Relaxed surfaces of Pt3AgSn6 (I4/mmm)

Miller indices refer to the conventional cell with roughly a = 9.4 Å, c = 9.4 Å. A slab's termination, or an adsorbate's site, needn't be the most stable one. Unless it was free, the lattice is the bulk crystal's, which may come from another functional.

A (111) slab (8 Ag, 24 Pt and 48 Sn atoms), relaxed in r2SCAN:
80
Lattice="13.1785 0 0 6.5893 11.9635 0 0 0 25.3663" pbc="T T F"
Sn 13.179 0.975 7.343
Sn 13.179 6.754 7.818
Sn 11.259 10.3 7.809
Sn 15.098 10.3 7.809
Pt 6.589 10.221 8.428
Sn 5.007 2.141 8.529
Sn 8.171 2.141 8.529
Pt 2.215 2.289 8.462
Pt 10.964 2.289 8.462
Sn 4.7 8.254 8.684
Sn 8.478 8.254 8.684
Ag 2.972 4.997 8.776
Ag 10.207 4.997 8.776
Sn 13.179 3.852 8.869
Sn 8.892 11.616 8.983
Sn 17.465 11.616 8.983
Pt 11.056 7.799 9.14
Pt 15.301 7.799 9.14
Pt 13.179 11.809 9.269
Sn 6.589 5.076 9.447
Sn 13.179 9.184 9.927
Pt 4.385 6.484 10.803
Pt 8.793 6.484 10.803
Pt 6.589 2.371 10.985
Sn 2.203 2.541 11.044
Sn 10.975 2.541 11.044
Sn 6.589 10.561 11.031
Sn 11.513 6.171 11.219
Sn 14.844 6.171 11.219
Sn 4.832 0.185 11.316
Sn 8.346 0.185 11.316
Ag 9.808 9.238 11.257
Ag 16.549 9.238 11.257
Sn 6.589 7.793 11.592
Sn 4.539 3.963 11.747
Sn 8.64 3.963 11.747
Pt 13.179 3.955 11.819
Pt 8.783 11.895 11.803
Pt 17.574 11.895 11.803
Sn 13.179 1.275 12.696
Sn 13.179 9.211 12.67
Pt 13.179 6.53 13.547
Sn 4.539 6.523 13.619
Sn 8.64 6.523 13.619
Pt 10.984 10.554 13.563
Pt 15.373 10.554 13.563
Sn 6.589 2.693 13.774
Ag 3.37 1.248 14.109
Ag 9.808 1.248 14.109
Sn 11.513 4.315 14.147
Sn 14.844 4.315 14.147
Sn 8.346 10.301 14.051
Sn 18.011 10.301 14.051
Sn 10.975 7.945 14.323
Sn 15.382 7.945 14.323
Sn 13.179 11.889 14.335
Pt 6.589 8.115 14.381
Pt 4.385 4.002 14.563
Pt 8.793 4.002 14.563
Sn 13.179 1.302 15.439
Sn 6.589 5.41 15.919
Pt 6.589 10.64 16.097
Pt 2.122 2.687 16.226
Pt 11.056 2.687 16.226
Sn 10.876 10.833 16.383
Sn 15.481 10.833 16.383
Sn 13.179 6.634 16.497
Ag 10.207 5.489 16.591
Ag 16.15 5.489 16.591
Sn 4.7 2.232 16.682
Sn 8.478 2.232 16.682
Sn 5.007 8.345 16.837
Sn 8.171 8.345 16.837
Pt 6.589 0.265 16.938
Pt 10.964 8.197 16.904
Pt 15.393 8.197 16.904
Sn 13.179 3.732 17.548
Sn 1.919 0.186 17.557
Sn 11.259 0.186 17.557
Sn 13.179 9.51 18.023

A (111) slab (8 Ag, 24 Pt and 48 Sn atoms), relaxed in r2SCAN with the first 32 atoms held:
80
Lattice="13.1785 0 0 6.5893 11.9635 0 0 0 24.5633" pbc="T T F"
Sn 4.884 1.477 10.424
Sn 8.295 1.477 10.424
Ag 3.295 4.436 10.472
Ag 9.884 4.436 10.472
Sn 4.884 7.395 10.521
Sn 8.295 7.395 10.521
Sn 13.179 3.123 10.94
Pt 11.011 7.14 10.906
Pt 15.346 7.14 10.906
Sn 8.77 11.118 10.934
Sn 17.587 11.118 10.934
Pt 13.179 11.209 10.994
Sn 13.179 8.517 11.83
Sn 6.589 4.522 11.864
Pt 6.589 1.83 12.7
Sn 2.181 1.922 12.76
Sn 10.998 1.922 12.76
Pt 4.422 5.899 12.788
Pt 8.757 5.899 12.788
Sn 6.589 9.917 12.754
Sn 11.473 5.644 13.173
Sn 14.884 5.644 13.173
Ag 9.884 8.603 13.222
Ag 16.473 8.603 13.222
Sn 11.473 11.562 13.27
Sn 14.884 11.562 13.27
Sn 4.408 3.321 13.684
Sn 8.77 3.321 13.684
Pt 13.179 3.413 13.744
Sn 6.589 7.29 13.69
Pt 8.757 11.307 13.656
Pt 17.6 11.307 13.656
Sn 6.589 1.882 7.109
Sn 4.472 5.663 7.325
Sn 8.707 5.663 7.325
Pt 13.179 5.247 7.632
Sn 8.066 9.425 7.596
Sn 18.291 9.425 7.596
Pt 10.767 9.658 7.61
Pt 15.59 9.658 7.61
Ag 3.531 0.379 7.9
Ag 9.648 0.379 7.9
Sn 1.893 3.395 7.855
Sn 11.286 3.395 7.855
Sn 11.218 7.078 7.95
Sn 15.139 7.078 7.95
Sn 13.179 10.844 7.892
Pt 4.476 3.069 8.308
Pt 8.703 3.069 8.308
Pt 6.589 7.046 8.446
Sn 13.179 0.37 8.754
Sn 6.589 4.417 9.119
Pt 2.175 1.739 10.039
Pt 11.004 1.739 10.039
Pt 6.589 9.615 10.077
Sn 11.044 9.736 10.147
Sn 15.313 9.736 10.147
Sn 13.179 5.806 10.169
Sn 13.179 8.572 14.591
Sn 13.179 0.674 14.803
Pt 13.179 5.945 15.298
Pt 11.071 9.984 15.401
Pt 15.286 9.984 15.401
Sn 4.29 6.205 15.635
Sn 8.888 6.205 15.635
Ag 3.629 0.822 15.764
Ag 9.549 0.822 15.764
Sn 6.589 2.002 15.757
Sn 8.489 9.574 15.837
Sn 17.868 9.574 15.837
Sn 11.53 3.714 16.114
Sn 14.827 3.714 16.114
Pt 4.396 3.575 16.227
Pt 8.783 3.575 16.227
Pt 6.589 7.651 16.248
Sn 13.179 11.029 16.713
Sn 11.288 7.508 16.768
Sn 15.069 7.508 16.768
Sn 6.589 4.915 17.323
Sn 13.179 1.679 17.548

A (112) slab (6 Ag, 18 Pt and 36 Sn atoms), relaxed in r2SCAN:
60
Lattice="8.2671 0 0 0 13.1785 0 0 0 26.347" pbc="T T F"
Sn 4.613 13.155 7.319
Ag 6.413 2.397 7.684
Sn 1.139 11.183 8.14
Sn 0.983 1.858 8.278
Sn 6.722 6.539 8.285
Sn 3.292 4.649 8.429
Sn 3.316 8.4 8.468
Pt 3.849 10.99 8.718
Pt 3.765 2.041 8.781
Pt 1.352 6.543 8.782
Sn 6.375 11.4 9.502
Sn 0.149 4.296 9.748
Sn 0.177 8.817 9.736
Pt 5.645 4.243 9.803
Pt 5.668 8.795 9.813
Sn 2.779 13.066 9.986
Pt 0.091 13.136 10.223
Sn 5.996 1.505 10.33
Sn 4.746 6.527 10.942
Ag 3.215 3.325 11.23
Ag 3.296 9.859 11.243
Sn 1.948 6.575 11.348
Sn 0.604 1.743 12.251
Sn 0.52 11.421 12.307
Sn 6.461 4.346 12.382
Sn 6.435 8.787 12.401
Pt 0.88 4.418 12.502
Pt 0.91 8.782 12.461
Sn 3.858 13.148 12.566
Pt 6.612 0.073 12.694
Pt 5.351 6.516 13.653
Pt 2.815 2.171 13.845
Sn 8.104 6.62 13.781
Pt 2.785 10.986 13.886
Sn 5.527 10.981 13.946
Sn 5.501 2.244 13.965
Sn 3.175 8.347 14.04
Sn 3.091 4.847 14.096
Sn 1.747 0.014 14.999
Ag 0.48 3.264 15.117
Ag 0.399 9.908 15.104
Sn 7.216 0.063 15.405
Sn 5.967 5.084 16.017
Pt 3.605 6.632 16.124
Sn 0.916 6.702 16.361
Pt 6.318 2.346 16.544
Pt 6.295 10.972 16.534
Sn 3.546 2.294 16.599
Sn 3.518 10.951 16.611
Sn 5.587 8.368 16.845
Pt 2.343 0.046 17.565
Pt 8.197 4.548 17.566
Pt 8.114 8.777 17.629
Sn 0.403 1.94 17.918
Sn 0.38 11.367 17.879
Sn 5.241 0.05 18.061
Sn 2.712 4.732 18.069
Sn 2.556 8.585 18.207
Ag 5.549 4.192 18.663
Sn 7.35 6.613 19.028
